Relaxed structures from a DFT study of these cases:
- H2 adsorbed on amorphous TiO2 with 4.1 OH per nm², carrying the product of O-H* + MoO2Cl2 → O-MoO2Cl* + HCl
- the reaction MoO2Cl* + H2 → MoHO2* + HCl on amorphous TiO2 with 4.1 OH per nm², carrying the product of O-H* + MoO2Cl2 → O-MoO2Cl* + HCl
- the reaction MoO2Cl* + H2 → MoHOCl(OH)* on amorphous TiO2 with 4.1 OH per nm², carrying the product of O-H* + MoO2Cl2 → O-MoO2Cl* + HCl

They can include metastable forms and reference structures, such as a clean host or a free molecule. Learned potentials proposed many of the starting structures, and made any amorphous part.

A slab (ClH5MoO77Ti36), relaxed in r2SCAN+rVV10 with the first 47 atoms held:
120
Lattice="13 0 0 -6.5 11.2583 0 0 0 30" pbc="T T F"
O 7.145 3.862 6
O -3.152 5.491 6.403
O 4.19 3.112 6.476
O 3.922 0.177 6.751
Ti 8.773 4.061 6.781
O -2.293 8.465 6.923
O 9.6 2.466 7.042
Ti 5.65 3.967 7.07
Ti -2.344 6.75 7.476
Ti 3.905 1.723 7.724
O 5.365 5.664 7.66
Ti -2.189 10.043 7.885
O -0.652 6.258 7.987
Ti 9.406 1.253 8.396
O 8.118 4.448 8.43
O 4.618 8.38 8.356
O 4.009 11.092 8.418
O 5.609 2.754 8.466
O 7.615 0.843 8.588
O 2.293 1.978 8.579
O -0.467 9.516 8.633
O -3.709 9.711 8.83
Ti 5.281 6.845 9.042
O 4.681 0.531 9.054
O -3.212 6.684 9.059
O 7.301 7.459 9.077
O 1.489 4.777 9.332
O 6.505 10.214 9.358
Ti 4.756 9.804 9.48
Ti 6.247 1.338 9.596
Ti 8.244 5.801 9.605
Ti 0.102 5.889 9.558
Ti -5.104 9.102 9.731
O 9.808 2.031 9.946
O 3.756 6.204 9.909
Ti 1.299 1.832 10.098
Ti 0.307 9.35 10.187
O 2.165 9.78 10.227
O -0.526 1.768 10.281
O 6.402 5.481 10.282
O 0.693 7.411 10.531
Ti 2.87 4.807 10.566
O -1.097 5.112 10.661
O 4.293 3.589 10.766
O 5.373 8.192 10.752
O -0.17 11.157 10.923
O 1.778 0.325 10.963
O 6.784 2.575 11.084
Ti 10.99 1.426 11.196
O 8.906 5.041 11.155
O 1.797 3.084 11.33
O -1.364 8.973 11.312
O 4.391 10.73 11.264
Ti 5.801 4.262 11.448
O -4.413 8.754 11.431
Ti -2.448 4.948 11.834
Ti 2.674 10.119 11.95
O 10.701 3.067 12.148
O 1.988 5.477 12.106
O 8.792 0.725 12.169
Ti 1.527 7.271 12.303
Ti -2.859 8.596 12.304
O 4.691 5.616 12.366
Ti 5.073 7.528 12.368
O 3.14 8.152 12.373
O 0.95 9.375 12.425
O -2.465 6.775 12.52
Ti 2.183 0.12 12.735
Ti 7.474 1.837 12.677
Ti -0.721 10.397 12.671
O -2.682 10.57 12.767
O 6.802 7.022 12.998
O 11.922 1.197 13.077
Ti 1.871 3.455 13.203
O 6.304 3.916 13.33
O 5.483 9.034 13.441
O 6.282 0.738 13.475
O 2.25 1.692 13.54
O -5.555 10.392 13.646
O -2.23 4.773 13.804
O 0.606 6.96 13.825
Ti -1.455 3.017 13.88
Ti 5.452 10.844 13.933
O 0.269 3.598 13.967
O -3.767 8.212 14.04
Ti 7.318 8.402 14.007
O 8.362 2.634 14.134
O -1.058 9.182 14.095
O 3.513 10.531 14.054
O 3.232 4.085 14.248
Ti 4.757 4.995 14.194
Ti -2.995 6.447 14.37
O 4.384 6.749 14.661
O 8.469 5.678 14.914
H 7.125 0.413 15.024
Ti 7.451 4.191 15.032
Ti -0.066 8.049 15.093
O 10.783 2.396 15.359
O 1.383 9.057 15.49
O 7.884 0.426 15.636
O -1.737 6.924 15.604
O 5.86 4.708 15.685
O 6.732 8.168 15.696
Ti 2.784 10.165 15.686
O 5.798 11.154 15.686
Ti 9.058 1.956 15.824
Ti 5.028 7.599 16.153
H 6.311 10.486 16.164
O 8.167 3.31 16.526
O 3.983 9.029 16.471
O 9.846 0.436 16.876
H 10.817 0.454 16.926
O -0.033 7.518 17.052
O -1.835 4.692 17.225
H 5.366 5.69 17.576
Mo -1.669 6.334 17.571
O 4.982 6.576 17.625
H 0.66 7.729 17.685
O -3.189 6.942 17.959
Cl -0.607 6.301 19.608

A slab (ClH7MoO77Ti36), relaxed in r2SCAN+rVV10 with the first 47 atoms held:
122
Lattice="13 0 0 -6.5 11.2583 0 0 0 30" pbc="T T F"
O 7.145 3.862 6
O -3.152 5.491 6.403
O 4.19 3.112 6.476
O 3.922 0.177 6.751
Ti 8.773 4.061 6.781
O -2.293 8.465 6.923
O 9.6 2.466 7.042
Ti 5.65 3.967 7.07
Ti -2.344 6.75 7.476
Ti 3.905 1.723 7.724
O 5.365 5.664 7.66
Ti -2.189 10.043 7.885
O -0.652 6.258 7.987
Ti 9.406 1.253 8.396
O 8.118 4.448 8.43
O 4.618 8.38 8.356
O 4.009 11.092 8.418
O 5.609 2.754 8.466
O 7.615 0.843 8.588
O 2.293 1.978 8.579
O -0.467 9.516 8.633
O -3.709 9.711 8.83
Ti 5.281 6.845 9.042
O 4.681 0.531 9.054
O -3.212 6.684 9.059
O 7.301 7.459 9.077
O 1.489 4.777 9.332
O 6.505 10.214 9.358
Ti 4.756 9.804 9.48
Ti 6.247 1.338 9.596
Ti 8.244 5.801 9.605
Ti 0.102 5.889 9.558
Ti -5.104 9.102 9.731
O 9.808 2.031 9.946
O 3.756 6.204 9.909
Ti 1.299 1.832 10.098
Ti 0.307 9.35 10.187
O 2.165 9.78 10.227
O -0.526 1.768 10.281
O 6.402 5.481 10.282
O 0.693 7.411 10.531
Ti 2.87 4.807 10.566
O -1.097 5.112 10.661
O 4.293 3.589 10.766
O 5.373 8.192 10.752
O -0.17 11.157 10.923
O 1.778 0.325 10.963
O 6.783 2.575 11.084
Ti 10.991 1.426 11.196
O 8.906 5.041 11.155
O 1.798 3.084 11.33
O -1.365 8.974 11.309
O 4.39 10.73 11.264
Ti 5.801 4.262 11.448
O -4.41 8.756 11.432
Ti -2.448 4.949 11.834
Ti 2.674 10.12 11.95
O 10.702 3.066 12.148
O 1.988 5.478 12.106
O 8.791 0.726 12.169
Ti 1.526 7.271 12.304
Ti -2.856 8.598 12.307
O 4.692 5.615 12.366
Ti 5.072 7.528 12.368
O 3.139 8.153 12.373
O 0.948 9.377 12.425
O -2.466 6.775 12.521
Ti 2.182 0.119 12.735
Ti 7.473 1.838 12.678
Ti -0.721 10.399 12.668
O -2.682 10.573 12.766
O 6.801 7.022 12.999
O 11.923 1.197 13.077
Ti 1.871 3.453 13.203
O 6.304 3.914 13.329
O 5.481 9.035 13.441
O 6.282 0.737 13.477
O 2.247 1.691 13.54
O -5.556 10.391 13.647
O -2.231 4.772 13.804
O 0.606 6.958 13.825
Ti -1.455 3.018 13.88
Ti 5.451 10.845 13.933
O 0.269 3.598 13.966
O -3.769 8.211 14.043
Ti 7.317 8.402 14.008
O 8.361 2.634 14.135
O -1.069 9.173 14.084
O 3.512 10.533 14.053
O 3.234 4.083 14.248
Ti 4.758 4.995 14.194
Ti -2.997 6.449 14.37
O 4.383 6.748 14.66
O 8.468 5.679 14.912
H 7.124 0.415 15.025
Ti 7.452 4.191 15.033
Ti -0.071 8.052 15.088
O 10.783 2.391 15.356
O 1.376 9.063 15.48
O 7.882 0.428 15.639
O -1.734 6.916 15.603
O 5.86 4.708 15.685
O 6.728 8.168 15.697
Ti 2.781 10.166 15.683
O 5.796 11.152 15.686
Ti 9.059 1.956 15.825
Ti 5.024 7.598 16.153
H 6.31 10.484 16.163
O 8.173 3.314 16.527
O 3.976 9.026 16.469
O 9.846 0.435 16.876
H 10.816 0.452 16.925
O -0.042 7.541 17.052
O -1.729 4.657 17.2
H 5.361 5.692 17.583
Mo -1.638 6.302 17.562
O 4.975 6.577 17.627
H 0.653 7.754 17.683
O -3.185 6.837 17.953
Cl -0.579 6.298 19.601
H -5.086 10.846 21.072
H -5.619 10.38 21.291

A slab (ClH7MoO77Ti36), relaxed in r2SCAN+rVV10 with the first 47 atoms held:
122
Lattice="13 0 0 -6.5 11.2583 0 0 0 30" pbc="T T F"
O 7.145 3.862 6
O -3.152 5.491 6.403
O 4.19 3.112 6.476
O 3.922 0.177 6.751
Ti 8.773 4.061 6.781
O -2.293 8.465 6.923
O 9.6 2.466 7.042
Ti 5.65 3.967 7.07
Ti -2.344 6.75 7.476
Ti 3.905 1.723 7.724
O 5.365 5.664 7.66
Ti -2.189 10.043 7.885
O -0.652 6.258 7.987
Ti 9.406 1.253 8.396
O 8.118 4.448 8.43
O 4.618 8.38 8.356
O 4.009 11.092 8.418
O 5.609 2.754 8.466
O 7.615 0.843 8.588
O 2.293 1.978 8.579
O -0.467 9.516 8.633
O -3.709 9.711 8.83
Ti 5.281 6.845 9.042
O 4.681 0.531 9.054
O -3.212 6.684 9.059
O 7.301 7.459 9.077
O 1.489 4.777 9.332
O 6.505 10.214 9.358
Ti 4.756 9.804 9.48
Ti 6.247 1.338 9.596
Ti 8.244 5.801 9.605
Ti 0.102 5.889 9.558
Ti -5.104 9.102 9.731
O 9.808 2.031 9.946
O 3.756 6.204 9.909
Ti 1.299 1.832 10.098
Ti 0.307 9.35 10.187
O 2.165 9.78 10.227
O -0.526 1.768 10.281
O 6.402 5.481 10.282
O 0.693 7.411 10.531
Ti 2.87 4.807 10.566
O -1.097 5.112 10.661
O 4.293 3.589 10.766
O 5.373 8.192 10.752
O -0.17 11.157 10.923
O 1.778 0.325 10.963
O 6.784 2.575 11.083
Ti 10.99 1.426 11.196
O 8.906 5.04 11.155
O 1.797 3.084 11.33
O -1.364 8.973 11.311
O 4.39 10.73 11.264
Ti 5.801 4.262 11.448
O -4.412 8.755 11.432
Ti -2.448 4.948 11.833
Ti 2.674 10.12 11.95
O 10.702 3.066 12.148
O 1.988 5.477 12.107
O 8.792 0.726 12.169
Ti 1.526 7.271 12.305
Ti -2.858 8.598 12.305
O 4.693 5.615 12.366
Ti 5.072 7.529 12.368
O 3.139 8.152 12.374
O 0.949 9.377 12.426
O -2.466 6.775 12.519
Ti 2.183 0.121 12.735
Ti 7.475 1.839 12.678
Ti -0.72 10.4 12.669
O -2.681 10.572 12.767
O 6.802 7.023 12.998
O 11.922 1.197 13.078
Ti 1.87 3.455 13.203
O 6.305 3.913 13.329
O 5.483 9.035 13.44
O 6.283 0.74 13.476
O 2.249 1.693 13.539
O -5.555 10.392 13.646
O -2.231 4.772 13.802
O 0.607 6.962 13.827
Ti -1.455 3.018 13.881
Ti 5.451 10.845 13.934
O 0.268 3.599 13.967
O -3.767 8.212 14.041
Ti 7.319 8.403 14.006
O 8.364 2.634 14.135
O -1.061 9.181 14.093
O 3.514 10.532 14.054
O 3.233 4.084 14.248
Ti 4.758 4.995 14.194
Ti -2.996 6.448 14.367
O 4.384 6.749 14.66
O 8.468 5.678 14.911
H 7.126 0.415 15.023
Ti 7.452 4.191 15.032
Ti -0.07 8.053 15.093
O 10.784 2.397 15.36
O 1.382 9.058 15.49
O 7.885 0.428 15.636
O -1.733 6.916 15.599
O 5.86 4.708 15.684
O 6.733 8.169 15.694
Ti 2.784 10.165 15.686
O 5.799 11.155 15.686
Ti 9.06 1.957 15.825
Ti 5.029 7.599 16.153
H 6.315 10.488 16.163
O 8.171 3.312 16.526
O 3.983 9.028 16.47
O 9.846 0.435 16.877
H 10.816 0.453 16.93
O -0.061 7.558 17.061
O -1.771 4.685 17.235
H 5.371 5.692 17.578
Mo -1.671 6.336 17.57
O 4.985 6.578 17.626
H 0.622 7.783 17.7
O -3.22 6.888 17.926
Cl -0.646 6.362 19.625
H 7.559 2.449 21.7
H 8.119 1.975 21.81

A slab (ClH5MoO77Ti36), relaxed in r2SCAN+rVV10 with the first 47 atoms held:
120
Lattice="13 0 0 -6.5 11.2583 0 0 0 30" pbc="T T F"
O 7.145 3.862 6
O -3.152 5.491 6.403
O 4.19 3.112 6.476
O 3.922 0.177 6.751
Ti 8.773 4.061 6.781
O -2.293 8.465 6.923
O 9.6 2.466 7.042
Ti 5.65 3.967 7.07
Ti -2.344 6.75 7.476
Ti 3.905 1.723 7.724
O 5.365 5.664 7.66
Ti -2.189 10.043 7.885
O -0.652 6.258 7.987
Ti 9.406 1.253 8.396
O 8.118 4.448 8.43
O 4.618 8.38 8.356
O 4.009 11.092 8.418
O 5.609 2.754 8.466
O 7.615 0.843 8.588
O 2.293 1.978 8.579
O -0.467 9.516 8.633
O -3.709 9.711 8.83
Ti 5.281 6.845 9.042
O 4.681 0.531 9.054
O -3.212 6.684 9.059
O 7.301 7.459 9.077
O 1.489 4.777 9.332
O 6.505 10.214 9.358
Ti 4.756 9.804 9.48
Ti 6.247 1.338 9.596
Ti 8.244 5.801 9.605
Ti 0.102 5.889 9.558
Ti -5.104 9.102 9.731
O 9.808 2.031 9.946
O 3.756 6.204 9.909
Ti 1.299 1.832 10.098
Ti 0.307 9.35 10.187
O 2.165 9.78 10.227
O -0.526 1.768 10.281
O 6.402 5.481 10.282
O 0.693 7.411 10.531
Ti 2.87 4.807 10.566
O -1.097 5.112 10.661
O 4.293 3.589 10.766
O 5.373 8.192 10.752
O -0.17 11.157 10.923
O 1.778 0.325 10.963
O 6.782 2.573 11.085
Ti 10.99 1.427 11.196
O 8.905 5.039 11.155
O 1.798 3.084 11.33
O -1.368 8.975 11.303
O 4.39 10.73 11.264
Ti 5.801 4.262 11.448
O -4.407 8.761 11.432
Ti -2.45 4.949 11.832
Ti 2.675 10.117 11.95
O 10.702 3.066 12.147
O 1.988 5.478 12.105
O 8.791 0.725 12.168
Ti 1.525 7.27 12.304
Ti -2.852 8.6 12.31
O 4.691 5.615 12.366
Ti 5.072 7.528 12.367
O 3.138 8.154 12.373
O 0.947 9.377 12.425
O -2.47 6.775 12.519
Ti 2.18 0.119 12.734
Ti 7.475 1.835 12.679
Ti -0.721 10.4 12.664
O -2.681 10.58 12.764
O 6.8 7.024 12.998
O 11.92 1.198 13.079
Ti 1.868 3.453 13.203
O 6.303 3.916 13.33
O 5.478 9.035 13.44
O 6.284 0.733 13.479
O 2.24 1.691 13.541
O -5.559 10.391 13.647
O -2.238 4.772 13.802
O 0.607 6.954 13.825
Ti -1.457 3.02 13.88
Ti 5.449 10.844 13.934
O 0.266 3.604 13.965
O -3.774 8.21 14.044
Ti 7.313 8.403 14.009
O 8.36 2.632 14.137
O -1.085 9.157 14.067
O 3.509 10.534 14.054
O 3.233 4.081 14.246
Ti 4.758 4.992 14.195
Ti -3.003 6.448 14.368
O 4.383 6.746 14.662
O 8.462 5.678 14.913
H 7.122 0.418 15.033
Ti 7.449 4.189 15.034
Ti -0.079 8.05 15.081
O 10.783 2.397 15.359
O 1.362 9.072 15.467
O 7.879 0.431 15.647
O -1.738 6.911 15.6
O 5.857 4.7 15.687
O 6.722 8.172 15.697
Ti 2.773 10.167 15.682
O 5.794 11.149 15.688
Ti 9.061 1.958 15.827
Ti 5.019 7.6 16.155
H 6.311 10.481 16.162
O 8.175 3.315 16.529
O 3.961 9.022 16.47
O 9.848 0.434 16.874
H 10.819 0.447 16.919
O -0.049 7.548 17.047
O -1.739 4.669 17.225
H 5.365 5.691 17.577
Mo -1.652 6.318 17.565
O 4.976 6.575 17.624
H 0.64 7.771 17.68
O -3.203 6.854 17.938
Cl -0.607 6.343 19.612

A slab (ClH7MoO77Ti36), relaxed in r2SCAN+rVV10 with the first 47 atoms held:
122
Lattice="13 0 0 -6.5 11.2583 0 0 0 30" pbc="T T F"
O 7.145 3.862 6
O -3.152 5.491 6.403
O 4.19 3.112 6.476
O 3.922 0.177 6.751
Ti 8.773 4.061 6.781
O -2.293 8.465 6.923
O 9.6 2.466 7.042
Ti 5.65 3.967 7.07
Ti -2.344 6.75 7.476
Ti 3.905 1.723 7.724
O 5.365 5.664 7.66
Ti -2.189 10.043 7.885
O -0.652 6.258 7.987
Ti 9.406 1.253 8.396
O 8.118 4.448 8.43
O 4.618 8.38 8.356
O 4.009 11.092 8.418
O 5.609 2.754 8.466
O 7.615 0.843 8.588
O 2.293 1.978 8.579
O -0.467 9.516 8.633
O -3.709 9.711 8.83
Ti 5.281 6.845 9.042
O 4.681 0.531 9.054
O -3.212 6.684 9.059
O 7.301 7.459 9.077
O 1.489 4.777 9.332
O 6.505 10.214 9.358
Ti 4.756 9.804 9.48
Ti 6.247 1.338 9.596
Ti 8.244 5.801 9.605
Ti 0.102 5.889 9.558
Ti -5.104 9.102 9.731
O 9.808 2.031 9.946
O 3.756 6.204 9.909
Ti 1.299 1.832 10.098
Ti 0.307 9.35 10.187
O 2.165 9.78 10.227
O -0.526 1.768 10.281
O 6.402 5.481 10.282
O 0.693 7.411 10.531
Ti 2.87 4.807 10.566
O -1.097 5.112 10.661
O 4.293 3.589 10.766
O 5.373 8.192 10.752
O -0.17 11.157 10.923
O 1.778 0.325 10.963
O 6.783 2.575 11.084
Ti 10.99 1.427 11.196
O 8.907 5.043 11.156
O 1.797 3.084 11.331
O -1.365 8.973 11.311
O 4.39 10.731 11.263
Ti 5.801 4.262 11.448
O -4.412 8.754 11.432
Ti -2.447 4.95 11.835
Ti 2.674 10.121 11.95
O 10.702 3.067 12.149
O 1.989 5.478 12.106
O 8.792 0.726 12.169
Ti 1.528 7.271 12.301
Ti -2.858 8.597 12.306
O 4.691 5.616 12.364
Ti 5.072 7.529 12.368
O 3.139 8.153 12.372
O 0.949 9.376 12.425
O -2.465 6.775 12.523
Ti 2.182 0.118 12.735
Ti 7.473 1.837 12.677
Ti -0.722 10.395 12.671
O -2.683 10.571 12.767
O 6.8 7.021 13.001
O 11.923 1.197 13.077
Ti 1.87 3.452 13.204
O 6.302 3.916 13.33
O 5.482 9.034 13.441
O 6.282 0.737 13.476
O 2.248 1.69 13.54
O -5.556 10.39 13.648
O -2.228 4.774 13.806
O 0.605 6.957 13.822
Ti -1.456 3.018 13.881
Ti 5.451 10.845 13.933
O 0.269 3.597 13.969
O -3.77 8.211 14.042
Ti 7.316 8.4 14.01
O 8.36 2.636 14.133
O -1.065 9.175 14.087
O 3.512 10.532 14.052
O 3.233 4.083 14.248
Ti 4.756 4.997 14.192
Ti -2.994 6.449 14.373
O 4.378 6.75 14.657
O 8.471 5.679 14.917
H 7.123 0.416 15.022
Ti 7.449 4.193 15.031
Ti -0.066 8.046 15.088
O 10.781 2.391 15.356
O 1.376 9.063 15.483
O 7.882 0.429 15.635
O -1.738 6.929 15.61
O 5.859 4.716 15.684
O 6.726 8.164 15.698
Ti 2.781 10.167 15.683
O 5.795 11.153 15.687
Ti 9.056 1.957 15.823
Ti 5.021 7.596 16.152
H 6.309 10.485 16.165
O 8.164 3.311 16.525
O 3.976 9.027 16.468
O 9.843 0.436 16.875
H 10.814 0.453 16.924
O 0 7.483 17.036
O -1.849 4.677 17.195
H 5.345 5.688 17.581
Mo -1.637 6.309 17.568
O 4.959 6.574 17.624
H 0.704 7.679 17.661
O -3.132 6.942 18.01
Cl -0.519 6.209 19.573
H 6.605 7.946 22.843
H 6.725 7.238 23.023

A slab (ClH7MoO77Ti36), relaxed in r2SCAN+rVV10 with the first 47 atoms held:
122
Lattice="13 0 0 -6.5 11.2583 0 0 0 30" pbc="T T F"
O 7.145 3.862 6
O -3.152 5.491 6.403
O 4.19 3.112 6.476
O 3.922 0.177 6.751
Ti 8.773 4.061 6.781
O -2.293 8.465 6.923
O 9.6 2.466 7.042
Ti 5.65 3.967 7.07
Ti -2.344 6.75 7.476
Ti 3.905 1.723 7.724
O 5.365 5.664 7.66
Ti -2.189 10.043 7.885
O -0.652 6.258 7.987
Ti 9.406 1.253 8.396
O 8.118 4.448 8.43
O 4.618 8.38 8.356
O 4.009 11.092 8.418
O 5.609 2.754 8.466
O 7.615 0.843 8.588
O 2.293 1.978 8.579
O -0.467 9.516 8.633
O -3.709 9.711 8.83
Ti 5.281 6.845 9.042
O 4.681 0.531 9.054
O -3.212 6.684 9.059
O 7.301 7.459 9.077
O 1.489 4.777 9.332
O 6.505 10.214 9.358
Ti 4.756 9.804 9.48
Ti 6.247 1.338 9.596
Ti 8.244 5.801 9.605
Ti 0.102 5.889 9.558
Ti -5.104 9.102 9.731
O 9.808 2.031 9.946
O 3.756 6.204 9.909
Ti 1.299 1.832 10.098
Ti 0.307 9.35 10.187
O 2.165 9.78 10.227
O -0.526 1.768 10.281
O 6.402 5.481 10.282
O 0.693 7.411 10.531
Ti 2.87 4.807 10.566
O -1.097 5.112 10.661
O 4.293 3.589 10.766
O 5.373 8.192 10.752
O -0.17 11.157 10.923
O 1.778 0.325 10.963
O 6.782 2.574 11.086
Ti 10.99 1.427 11.196
O 8.906 5.042 11.155
O 1.798 3.084 11.33
O -1.369 8.975 11.304
O 4.39 10.73 11.263
Ti 5.8 4.262 11.448
O -4.408 8.76 11.432
Ti -2.448 4.951 11.835
Ti 2.674 10.118 11.949
O 10.702 3.068 12.147
O 1.987 5.478 12.105
O 8.792 0.725 12.168
Ti 1.527 7.271 12.301
Ti -2.853 8.6 12.311
O 4.689 5.615 12.364
Ti 5.072 7.527 12.367
O 3.139 8.153 12.371
O 0.948 9.374 12.424
O -2.468 6.775 12.523
Ti 2.179 0.118 12.735
Ti 7.474 1.833 12.678
Ti -0.723 10.395 12.668
O -2.683 10.579 12.765
O 6.798 7.023 13
O 11.918 1.196 13.078
Ti 1.867 3.453 13.203
O 6.3 3.918 13.331
O 5.477 9.035 13.441
O 6.284 0.731 13.479
O 2.241 1.69 13.541
O -5.561 10.391 13.649
O -2.235 4.773 13.806
O 0.609 6.952 13.824
Ti -1.459 3.019 13.881
Ti 5.447 10.844 13.934
O 0.265 3.6 13.967
O -3.777 8.21 14.044
Ti 7.312 8.403 14.011
O 8.358 2.634 14.134
O -1.084 9.152 14.063
O 3.506 10.532 14.055
O 3.231 4.081 14.246
Ti 4.755 4.993 14.193
Ti -3.002 6.449 14.373
O 4.379 6.747 14.658
O 8.464 5.68 14.919
H 7.117 0.419 15.03
Ti 7.446 4.191 15.033
Ti -0.075 8.041 15.08
O 10.78 2.391 15.357
O 1.352 9.076 15.476
O 7.876 0.434 15.643
O -1.746 6.931 15.609
O 5.854 4.706 15.686
O 6.72 8.171 15.699
Ti 2.769 10.168 15.683
O 5.791 11.149 15.689
Ti 9.056 1.958 15.826
Ti 5.015 7.599 16.152
H 6.312 10.484 16.162
O 8.163 3.311 16.527
O 3.955 9.02 16.468
O 9.843 0.433 16.872
H 10.814 0.446 16.916
O 0.006 7.464 17.024
O -1.883 4.684 17.199
H 5.351 5.687 17.573
Mo -1.645 6.313 17.568
O 4.969 6.574 17.621
H 0.711 7.668 17.646
O -3.128 6.97 18.012
Cl -0.522 6.201 19.569
H 0.339 0.585 21.622
H -0.235 0.657 22.087

A slab (ClH5MoO77Ti36), relaxed in r2SCAN+rVV10 with the first 47 atoms held:
120
Lattice="13 0 0 -6.5 11.2583 0 0 0 30" pbc="T T F"
O 7.145 3.862 6
O -3.152 5.491 6.403
O 4.19 3.112 6.476
O 3.922 0.177 6.751
Ti 8.773 4.061 6.781
O -2.293 8.465 6.923
O 9.6 2.466 7.042
Ti 5.65 3.967 7.07
Ti -2.344 6.75 7.476
Ti 3.905 1.723 7.724
O 5.365 5.664 7.66
Ti -2.189 10.043 7.885
O -0.652 6.258 7.987
Ti 9.406 1.253 8.396
O 8.118 4.448 8.43
O 4.618 8.38 8.356
O 4.009 11.092 8.418
O 5.609 2.754 8.466
O 7.615 0.843 8.588
O 2.293 1.978 8.579
O -0.467 9.516 8.633
O -3.709 9.711 8.83
Ti 5.281 6.845 9.042
O 4.681 0.531 9.054
O -3.212 6.684 9.059
O 7.301 7.459 9.077
O 1.489 4.777 9.332
O 6.505 10.214 9.358
Ti 4.756 9.804 9.48
Ti 6.247 1.338 9.596
Ti 8.244 5.801 9.605
Ti 0.102 5.889 9.558
Ti -5.104 9.102 9.731
O 9.808 2.031 9.946
O 3.756 6.204 9.909
Ti 1.299 1.832 10.098
Ti 0.307 9.35 10.187
O 2.165 9.78 10.227
O -0.526 1.768 10.281
O 6.402 5.481 10.282
O 0.693 7.411 10.531
Ti 2.87 4.807 10.566
O -1.097 5.112 10.661
O 4.293 3.589 10.766
O 5.373 8.192 10.752
O -0.17 11.157 10.923
O 1.778 0.325 10.963
O 6.784 2.575 11.083
Ti 10.99 1.427 11.196
O 8.907 5.042 11.155
O 1.797 3.084 11.33
O -1.365 8.973 11.311
O 4.39 10.731 11.263
Ti 5.801 4.261 11.448
O -4.412 8.755 11.432
Ti -2.447 4.949 11.834
Ti 2.673 10.122 11.95
O 10.702 3.067 12.148
O 1.989 5.478 12.106
O 8.79 0.727 12.169
Ti 1.527 7.271 12.303
Ti -2.858 8.597 12.306
O 4.692 5.615 12.365
Ti 5.072 7.529 12.368
O 3.139 8.153 12.373
O 0.949 9.377 12.425
O -2.464 6.775 12.522
Ti 2.182 0.119 12.735
Ti 7.473 1.84 12.679
Ti -0.721 10.398 12.669
O -2.682 10.571 12.766
O 6.801 7.022 13
O 11.923 1.197 13.077
Ti 1.871 3.453 13.203
O 6.305 3.913 13.329
O 5.483 9.034 13.441
O 6.281 0.739 13.476
O 2.248 1.691 13.54
O -5.555 10.39 13.648
O -2.229 4.772 13.805
O 0.605 6.958 13.823
Ti -1.455 3.017 13.881
Ti 5.452 10.845 13.933
O 0.269 3.598 13.967
O -3.768 8.211 14.043
Ti 7.317 8.401 14.01
O 8.362 2.635 14.135
O -1.063 9.179 14.09
O 3.513 10.533 14.052
O 3.234 4.083 14.248
Ti 4.758 4.995 14.193
Ti -2.994 6.448 14.372
O 4.381 6.748 14.658
O 8.471 5.679 14.916
H 7.125 0.415 15.025
Ti 7.453 4.192 15.033
Ti -0.067 8.05 15.089
O 10.783 2.391 15.357
O 1.38 9.061 15.482
O 7.883 0.428 15.637
O -1.734 6.923 15.606
O 5.861 4.711 15.684
O 6.728 8.164 15.698
Ti 2.783 10.166 15.684
O 5.796 11.152 15.686
Ti 9.059 1.957 15.825
Ti 5.023 7.596 16.153
H 6.309 10.484 16.163
O 8.17 3.312 16.527
O 3.979 9.027 16.468
O 9.845 0.435 16.877
H 10.816 0.453 16.927
O -0.023 7.521 17.047
O -1.793 4.67 17.2
H 5.349 5.688 17.581
Mo -1.637 6.31 17.567
O 4.964 6.573 17.625
H 0.675 7.726 17.676
O -3.158 6.896 17.983
Cl -0.544 6.257 19.587
